Relaxed structures: amorphous Ti50Ge41Ta9 oxide

A learned potential made each cell by melting and quenching, and DFT then relaxed it at 0 K.

A cell of the glass, with its volume free (Ge14O67Ta2Ti17), relaxed in r2SCAN+rVV10:
100
Lattice="10.9644 0 0 0 10.9644 0 0 0 10.9644" pbc="T T T"
O 4.218 10.271 0.3
Ti 7.278 2.549 0.406
Ge 2.548 10.758 0.41
O 6.261 7.621 0.534
O 8.391 9.388 0.736
O 3.333 7.53 0.794
O 10.246 7.46 0.894
Ge 1.006 7.985 0.939
Ti 8.201 7.617 0.97
Ge 10.484 2.68 1.225
O 10.536 4.414 1.151
O 8.855 1.948 1.458
Ge 4.864 7.583 1.637
O 1.838 0.084 1.942
O 6.416 3.206 1.864
O 4.331 1.149 2.241
O 0.611 2.364 2.529
O 6.821 0.158 2.622
O 1.443 8.15 2.607
O 4.786 9.061 2.599
O 7.99 7.197 2.705
Ge 5.047 2.621 2.805
O 4.999 6.275 2.762
Ti 8.41 0.885 3.199
O 4.014 3.899 3.282
O 10.241 0.284 3.411
Ti 1.04 0.868 3.439
Ta 5.117 10.683 3.433
O 10.508 6.471 4.034
O 8.371 2.445 4.082
Ge 8.917 7.208 4.186
Ti 0.612 7.988 4.21
O 9.802 8.787 4.242
O 5.6 1.769 4.344
Ta 4.602 5.393 4.442
O 3.312 10.903 4.358
O 8.133 10.868 4.79
O 0.944 9.922 5.031
O 1.354 1.779 5.064
O 5.758 9.869 5.057
O 5.89 4.305 5.27
O 4.965 7.045 5.323
Ti 9.686 10.382 5.353
O 3.103 5.004 5.518
O 7.947 7.147 5.607
O 1.643 7.446 5.591
O 9.345 4.413 5.722
Ti 8.86 2.692 5.826
Ge 2.557 10.227 5.784
Ge 5.764 2.633 5.889
O 10.047 1.189 5.958
Ge 5.211 8.576 6.1
O 3.6 9.088 6.612
O 7.273 2.397 6.717
Ti 0.775 1.767 6.775
O 4.39 2.155 6.817
O 0.851 5.195 6.864
O 9.14 9.411 6.875
O 2.153 0.376 7.128
Ti 2.632 4.651 7.226
O 10.168 6.996 7.274
Ti 1.078 7.164 7.283
Ti 8.446 7.843 7.302
Ti 10.019 4.953 7.358
O 6.339 8.3 7.429
O 10.073 2.986 7.633
O 1.98 2.924 7.675
O 4.337 4.574 7.965
O 8.29 5.373 8.014
O 1.188 8.846 7.983
O 10.937 0.748 8.294
Ti 3.454 1.498 8.268
O 2.392 6.285 8.405
O 4.683 0.183 8.54
Ti 0.784 10.217 9.081
Ti 9.75 1.94 9.248
O 8.187 8.141 9.212
O 10.606 5.059 9.279
O 6.251 6.128 9.302
Ti 6.001 7.874 9.319
O 4.216 7.911 9.379
O 8.513 0.634 9.57
Ge 4.622 4.118 9.617
Ge 7.645 4.998 9.594
O 3.937 2.504 9.723
O 2.182 0.502 9.795
O 10.237 9.664 9.78
O 6.569 9.752 9.826
Ge 8.464 9.835 9.961
O 8.563 3.35 10.069
Ge 3.074 6.713 10.104
Ge 5.348 10.949 10.123
O 6.293 3.849 10.158
O 10.926 2.003 10.635
O 3.751 5.181 10.67
O 1.316 6.641 10.754
O 6.206 1.257 10.922
Ti 10.465 5.693 10.87
O 8.492 5.923 10.906
O 1.521 9.341 10.889

A cell of the glass, with its volume free (Ge13O68Ta4Ti16), relaxed in r2SCAN+rVV10:
101
Lattice="10.9161 0 0 0 10.9161 0 0 0 10.9161" pbc="T T T"
O 6.524 2.686 0.034
O 4.968 6.849 0.043
O 1.046 3.555 0.114
O 10.041 10.657 0.203
Ta 4.761 1.918 0.252
O 6.013 0.166 0.528
Ge 10.776 7.954 0.489
Ti 2.651 10.026 0.524
O 10.857 6.212 0.688
Ti 6.607 7.381 0.827
O 3.599 0.713 1.162
O 6.515 5.1 1.234
Ge 0.92 4.888 1.268
O 2.561 5.433 1.563
O 0.315 1.296 1.659
O 8.275 7.206 1.724
O 4.644 2.989 1.824
O 6.113 8.721 1.983
O 10.513 8.787 2.025
Ge 6.497 10.425 2.124
Ti 10.012 10.732 2.188
O 2.6 9.809 2.38
O 8.215 10.684 2.366
Ge 5.727 4.162 2.513
O 0.336 4.03 2.705
Ge 3.21 5.857 3.147
O 3.628 7.547 3.106
Ti 3.529 0.255 3.165
O 5.425 0.365 3.167
Ti 0.718 2.275 3.305
Ge 8.682 7.041 3.388
O 2.39 1.671 3.503
O 6.931 3.417 3.518
O 4.72 5.106 3.557
O 9.918 1.595 3.739
O 10.387 6.572 3.722
O 0.112 10.32 3.736
O 7.487 6.068 4.153
Ti 0.026 8.625 4.218
O 1.999 5.393 4.304
O 8.889 8.542 4.34
Ge 3.349 8.484 4.57
Ti 0.259 5.017 4.664
O 9.37 4.066 4.839
Ge 7.636 4.423 4.791
O 1.638 8.182 4.813
O 3.619 10.191 4.773
O 0.666 3.024 5.143
Ta 9.591 1.962 5.598
O 4.344 7.657 5.745
O 8.763 0.205 5.932
O 7.77 2.5 5.908
O 6.751 8.888 5.956
Ti 8.463 9.377 6.069
O 0.399 0.788 6.224
O 6.633 4.745 6.241
O 10.499 8.987 6.173
O 0.259 5.753 6.273
Ti 1.35 2.392 7.016
Ge 5.375 8.337 6.975
O 2.829 1.285 7.087
Ge 0.496 10.177 7.111
O 5.443 2.194 7.198
O 10.165 2.876 7.214
Ge 6.793 3.282 7.182
O 2.371 3.866 7.449
Ti 4.44 0.784 7.628
O 2.109 9.711 7.661
O 5.288 9.962 7.815
Ge 10.859 6.215 7.902
O 9.11 6.333 7.982
O 8.499 9.033 8
O 6.256 7.193 8.057
O 3.873 7.67 8.232
O 0.899 7.516 8.469
O 7.85 3.469 8.575
O 10.615 10.62 8.607
O 1 2.319 8.897
O 0.282 4.832 8.939
Ti 7.956 7.415 8.854
Ti 9.798 3.367 9.046
Ti 2.416 8.47 8.969
O 5.7 4.731 9.14
Ta 2.166 3.983 9.339
Ti 4.712 6.275 9.324
O 7.737 0.046 9.407
O 4.817 0.871 9.408
Ge 9.261 10.03 9.535
O 2.951 5.668 9.573
Ti 6.12 10.264 9.726
O 9.667 1.866 9.916
O 3.581 2.975 10.111
O 9.516 8.302 10.158
O 3.762 9.361 10.212
O 7.54 6.345 10.274
O 6.808 8.683 10.309
O 1.726 0.263 10.36
Ta 7.201 4.362 10.394
O 9.054 4.247 10.55
Ti 0.342 1.316 10.679
O 1.436 8.548 10.827

A cell of the glass, with its volume free (Ge14O67Ta2Ti17), relaxed in r2SCAN+rVV10:
100
Lattice="10.8875 0 0 0 10.8875 0 0 0 10.8875" pbc="T T T"
O 0.484 4.701 0.078
O 5.524 5.495 0.148
Ge 5.638 10.785 0.206
O 8.32 3.012 0.291
O 5.841 9.076 0.3
O 2.902 3.467 0.638
O 2.218 6.929 0.615
O 9.435 0.141 0.669
Ge 3.07 1.813 1.057
Ti 10.206 9.348 1.093
O 4.789 1.281 1.171
O 6.047 3.615 1.637
O 6.81 0.209 1.782
O 7.368 6.374 1.832
O 4.735 7.058 1.824
O 10.608 7.294 1.846
O 0.834 9.933 1.84
Ge 1.307 6.59 2.041
O 8.649 8.765 1.996
O 3.679 9.85 2.146
Ti 5.863 5.528 2.206
O 2.353 1.403 2.601
Ta 6.217 1.887 2.745
O 9.478 4.958 2.725
Ti 8.946 6.77 2.668
Ge 3.901 8.221 2.751
Ge 2.139 10.561 2.772
O 1.514 5.174 3.017
O 7.865 2.627 3.133
O 2.207 7.765 3.098
Ti 7.757 10.036 3.063
O 6.65 8.748 3.701
Ge 9.071 3.697 3.837
O 9.375 10.671 3.771
O 4.871 2.458 3.891
O 6.011 5.283 3.945
O 6.68 0.525 4.182
O 10.322 2.504 4.175
O 8.77 7.109 4.379
O 1.978 10.137 4.441
O 4.178 8.205 4.503
Ti 1.576 4.931 4.86
Ge 9.838 0.993 4.975
O 0.365 8.018 4.997
Ti 2.139 8.088 5.205
Ge 5.813 8.464 5.225
O 2.586 3.519 5.287
O 8.232 4.257 5.301
O 10.775 4.977 5.526
Ti 4.166 2.672 5.591
O 2.423 6.34 5.596
Ti 6.441 5.206 5.821
Ti 9.65 7.907 5.826
O 3.357 1.076 5.933
Ge 6.778 0.413 6.033
O 8.469 1.121 6.039
O 0.336 0.702 6.097
O 6.184 7.02 6.087
O 8.404 9.247 6.095
O 5.595 9.939 6.071
Ge 2.019 10.876 6.176
O 5.056 4.23 6.264
O 5.798 1.802 6.661
O 2.376 9.187 6.659
Ti 9.488 4.629 6.803
O 10.259 2.951 7.132
O 9.397 6.628 7.054
O 10.559 9.135 7.445
O 7.546 5.086 7.452
O 7.119 10.862 7.838
Ti 8.691 9.803 7.857
O 1.842 0.527 8.012
Ti 0.246 1.839 8.168
Ti 6.355 1.735 8.517
O 7.918 2.436 8.649
Ti 8.106 6.414 8.65
O 9.862 4.949 8.689
O 1.132 7.03 8.721
O 9.739 0.406 8.767
O 1.635 2.902 8.8
O 8.402 8.351 8.785
Ge 0.537 8.67 8.874
O 6.436 6.963 9.086
O 2.949 5.147 9.409
Ge 2.781 10.86 9.417
O 4.529 0.133 9.568
O 5.555 3.034 9.633
O 3.984 7.672 9.604
O 2.013 9.318 9.612
Ge 2.508 6.783 9.773
O 10.346 2.513 9.856
Ge 1.903 3.974 10.142
O 6.939 0.724 10.204
Ta 8.829 1.332 10.255
Ti 9.688 4.273 10.324
O 8.062 5.328 10.283
O 10.431 8.727 10.336
Ti 5.468 7.355 10.513
Ti 6.581 4.025 10.707
O 2.16 0.866 10.796

A cell of the glass, with its volume free (Ge13O68Ta4Ti16), relaxed in r2SCAN+rVV10:
101
Lattice="10.8554 0 0 0 10.8554 0 0 0 10.8554" pbc="T T T"
Ti 6.77 10.493 0.219
O 2.603 6.458 0.344
O 9.734 7.4 0.341
O 10.317 10.161 0.65
Ti 8.016 7.06 0.885
O 7.018 8.685 0.851
O 5.287 2.169 1.069
Ge 0.437 2.285 1.377
O 0.453 5.399 1.365
O 9.824 3.227 1.645
O 8.02 0.264 1.74
O 1.935 3.052 1.857
O 4.078 7.977 2.15
Ti 2.76 6.752 2.168
O 5.686 10.448 2.224
O 8.783 5.906 2.278
Ti 9.768 10.686 2.314
O 6.632 6.889 2.408
Ge 10.113 4.718 2.509
O 1.228 7.646 2.52
Ti 5.77 8.598 2.452
O 0.256 1.01 2.553
O 6.142 4.464 2.562
Ge 5.515 2.845 2.661
O 2.943 5.296 3.223
O 10.133 9.219 3.282
Ge 7.082 0.211 3.359
O 6.669 1.928 3.544
Ti 2.413 3.561 3.524
O 4.056 2.856 3.604
O 7.364 9.177 3.562
Ta 7.287 5.506 3.676
O 0.444 4.354 3.91
O 8.901 4.373 4.007
Ti 0.648 8.415 4.019
O 8.807 0.47 4.135
O 1.927 9.957 4.154
O 5.036 8.653 4.511
O 2.606 7.598 4.821
O 1.815 2.342 4.949
O 7.385 6.944 4.933
Ge 3.435 9.287 4.897
O 10.471 7.213 5.013
O 3.849 0.287 5.136
Ge 10.134 3.961 5.237
O 6.688 4.401 5.198
O 6.481 10.779 5.15
Ti 6.908 8.669 5.299
Ta 1.875 0.665 5.738
O 4.577 5.703 5.7
O 9.848 2.385 5.773
O 0.11 0.008 5.928
Ti 9.199 0.671 5.894
Ge 5.324 0.793 6.098
Ge 3.1 6.501 6.101
O 5.095 2.49 6.334
O 1.854 5.252 6.264
O 8.385 9.418 6.321
O 2.562 9.537 6.529
Ta 5.527 4.319 6.639
O 10.015 4.993 6.647
Ge 10.224 6.768 6.675
O 7.777 1.202 7.111
O 6.189 8.194 7.076
O 2.414 1.067 7.504
O 0.646 7.66 7.454
O 5.097 10.745 7.574
O 8.73 6.935 7.68
O 3.341 7.335 7.659
Ge 2.058 4.44 7.825
O 6.706 4.977 7.89
O 0.991 3.145 8.01
O 3.839 4.529 8.05
Ti 8.032 8.68 7.973
Ti 2.022 8.769 8.1
O 10.069 1.183 8.314
Ti 5.161 8.534 8.592
Ge 8.399 1.655 8.697
Ti 0.925 1.501 8.888
Ti 8.327 5.126 8.914
O 9.39 9.289 8.952
O 1.085 10.36 8.987
Ti 4.125 0.535 9.061
O 5.285 2.094 9.071
O 8.395 3.351 9.138
O 3.538 9.407 9.053
O 1.81 5.53 9.201
O 6.754 9.166 9.285
O 10.127 5.459 9.454
O 5.009 7.052 9.653
Ti 3.707 5.821 9.776
O 7.772 0.721 10.019
O 2.988 1.772 10.022
O 1.032 8.126 9.992
Ge 10.748 9.49 10.006
O 7.617 5.949 10.377
Ge 4.46 2.724 10.489
O 5.09 10.737 10.486
O 0.4 1.871 10.566
Ta 0.448 6.338 10.585
O 4.341 4.444 10.721

A cell of the glass, with its volume free (Ge14O67Ta2Ti17), relaxed in r2SCAN+rVV10:
100
Lattice="10.8474 0 0 0 10.8474 0 0 0 10.8474" pbc="T T T"
Ge 10.652 5.059 0.109
O 0.976 9.821 0.283
O 5.362 9.941 0.284
Ti 0.893 0.975 0.415
O 1.588 5.084 0.35
O 10.214 6.743 0.397
O 3.073 8.543 0.434
Ta 6.482 0.48 0.586
O 7.529 2.392 0.614
Ti 5.773 3.477 0.663
O 3.888 3.968 0.789
O 1.298 2.619 1.144
O 9.867 4.196 1.427
O 5.413 7.453 1.409
O 9.845 1.311 1.687
Ge 8.868 2.804 1.654
O 5.328 1.759 1.843
O 6.527 4.513 1.857
Ti 2.169 9.346 1.863
Ti 2.329 3.763 1.997
Ge 10.133 7.535 1.972
O 8.741 8.593 2.037
O 7.309 0.124 2.301
O 1.255 0.255 2.375
O 3.672 10.39 2.44
O 0.729 8.381 2.491
Ge 4.066 1.166 2.922
O 1.521 4.927 3.139
O 3.13 7.921 3.077
Ge 10.65 0.729 3.193
O 3.053 2.549 3.162
Ti 4.985 7.544 3.164
O 8.315 3.233 3.306
O 9.87 6.377 3.256
Ti 8.068 9.724 3.287
Ti 6.526 4.58 3.718
O 5.217 5.877 3.722
O 6.401 8.801 3.656
O 9.671 10.39 3.961
O 10.834 2.152 4.178
Ge 0.345 5.685 4.185
O 5.648 3.229 4.516
O 4.579 0.696 4.612
Ge 9.468 3.14 4.7
Ti 2.604 8.183 4.884
O 7.532 5.342 5.003
Ti 5.615 9.988 4.967
O 1.099 6.995 5.102
O 4.549 8.218 5.084
O 10.255 4.596 5.206
O 7.31 10.623 5.185
O 2.493 9.87 5.291
O 8.416 2.374 5.808
Ge 5.345 2.932 6.198
O 1.974 4.86 6.164
Ti 3.287 0.589 6.289
O 1.505 1.017 6.318
O 3.603 2.594 6.325
O 8.262 7.806 6.291
O 10.593 9.396 6.418
Ti 7.301 6.288 6.55
O 4.903 10.011 6.647
Ti 7.781 0.873 6.746
O 2.852 7.557 6.764
O 6.097 1.549 6.932
Ge 0.292 0.046 7.16
O 5.938 4.247 7.203
Ti 1.453 6.38 7.22
O 5.722 7.001 7.161
Ti 4.506 8.265 7.204
O 10.526 6.598 7.259
Ge 9.695 8.13 7.253
Ti 2.145 3.574 7.365
O 9.72 0.973 7.594
O 0.469 3.039 7.636
O 7.461 10.271 7.811
O 8.047 5.522 8.003
O 3.579 0.646 8.065
O 8.181 2.66 8.495
Ge 7.163 4.108 8.528
O 2.04 5.129 8.525
O 1.226 10.348 8.517
Ge 9.985 2.631 8.729
O 9.332 8.566 8.916
O 3.898 8.825 8.907
O 3.324 3.21 9.047
O 1.377 7.561 8.955
Ge 7.791 9.336 9.245
Ge 3.793 1.571 9.524
O 10.011 4.285 9.548
O 6.55 8.162 9.64
Ta 2.057 9.075 9.626
O 10.647 1.583 9.987
O 6.242 4.336 9.975
O 4.143 6.36 10.041
O 5.434 1.701 10.148
Ti 3.112 4.957 10.094
O 7.937 10.588 10.465
O 2.678 0.789 10.61
Ti 4.972 8.053 10.616

A cell of the glass, with its volume free (Ge13O68Ta4Ti16), relaxed in r2SCAN+rVV10:
101
Lattice="11.0211 0 0 0 11.0211 0 0 0 11.0211" pbc="T T T"
O 6.704 7.994 0.03
Ta 8.63 8.73 0.342
O 4.108 9.225 0.263
Ge 2.079 3.846 0.552
Ge 4.941 4.676 0.603
O 4.465 6.373 0.577
O 7.892 10.476 0.667
O 9.115 4.199 0.85
O 1.212 7.979 1.004
Ti 5.177 7.985 1.009
O 0.917 2.684 1.097
O 2.493 0.286 1.207
O 7.454 1.91 1.199
O 3.695 3.574 1.173
O 1.677 5.367 1.281
O 9.13 7.121 1.319
O 6.235 4.502 1.734
Ti 6.719 0.24 2.102
Ti 1.184 1.2 2.084
O 10.553 0.407 2.162
Ti 8.024 3.614 2.194
O 5.969 9.511 2.256
Ta 1.117 6.756 2.379
O 5.344 1.217 2.785
O 5.644 7.132 2.822
O 8.067 5.337 2.993
O 9.157 2.625 3.222
O 10.82 5.447 3.212
O 7.911 0.179 3.379
Ge 9.531 0.93 3.484
Ti 9.081 6.738 3.464
O 10.78 7.918 3.505
O 2.508 6.992 3.557
O 8.097 8.287 3.64
Ti 6.105 5.358 3.729
Ge 6.366 8.492 3.699
O 1.496 1.756 3.753
O 6.599 3.501 3.994
Ge 5.476 2.183 4.247
O 4.385 5.199 4.22
O 10.229 0.337 4.941
O 3.972 2.764 4.867
O 1.76 4.376 4.873
Ge 0.012 5.043 4.989
Ti 2.92 5.841 5.022
O 5.508 9.248 5.015
O 6.813 6.287 5.112
O 1.532 9.265 5.12
O 9.392 6.024 5.158
Ge 0.237 8.12 5.214
Ti 2.326 2.29 5.322
O 6.183 1.19 5.47
O 10.419 3.544 5.671
O 0.879 6.526 5.698
O 2.832 0.58 5.89
Ge 6.161 10.565 6.005
O 7.845 10.226 6.099
O 9.961 8.706 6.215
Ge 1.969 10.253 6.503
Ti 9.458 10.84 6.541
Ti 7.958 5.982 6.646
O 3.518 6.477 6.608
O 1.861 2.761 7.073
Ge 9.524 3.17 7.144
O 8.029 4.094 7.117
O 9.101 1.481 7.177
O 0.463 10.738 7.33
O 7.596 7.816 7.482
O 2.872 9.181 7.542
O 5.235 10.579 7.476
O 9.497 6.329 7.635
O 6.378 5.667 7.838
Ge 9.465 8.117 7.942
O 5.579 2.462 8.066
Ti 3.502 7.573 8.058
O 9.309 9.973 8.334
O 10.539 3.455 8.533
Ge 5.26 0.848 8.657
Ti 1.208 2.781 8.719
Ti 6.539 3.939 8.711
O 0.121 8.404 8.669
O 5.106 7.775 8.87
Ti 6.779 7.116 9.039
Ta 0.022 10.519 9.304
O 1.124 1.09 9.404
O 2.412 6.948 9.379
O 6.664 0.388 9.633
O 7.842 2.878 9.561
O 3.875 0.659 9.721
O 8.646 7.837 9.688
O 2.114 3.895 9.843
O 5.312 4.215 9.998
O 7.61 5.553 9.958
O 1.69 9.687 10.026
O 9.787 0.784 10.12
Ti 0.959 7.609 10.165
O 10.806 6.193 10.327
Ta 8.057 1.295 10.485
Ge 3.056 10.527 10.782
Ti 9.152 5.721 10.901
O 10.284 9.391 10.885
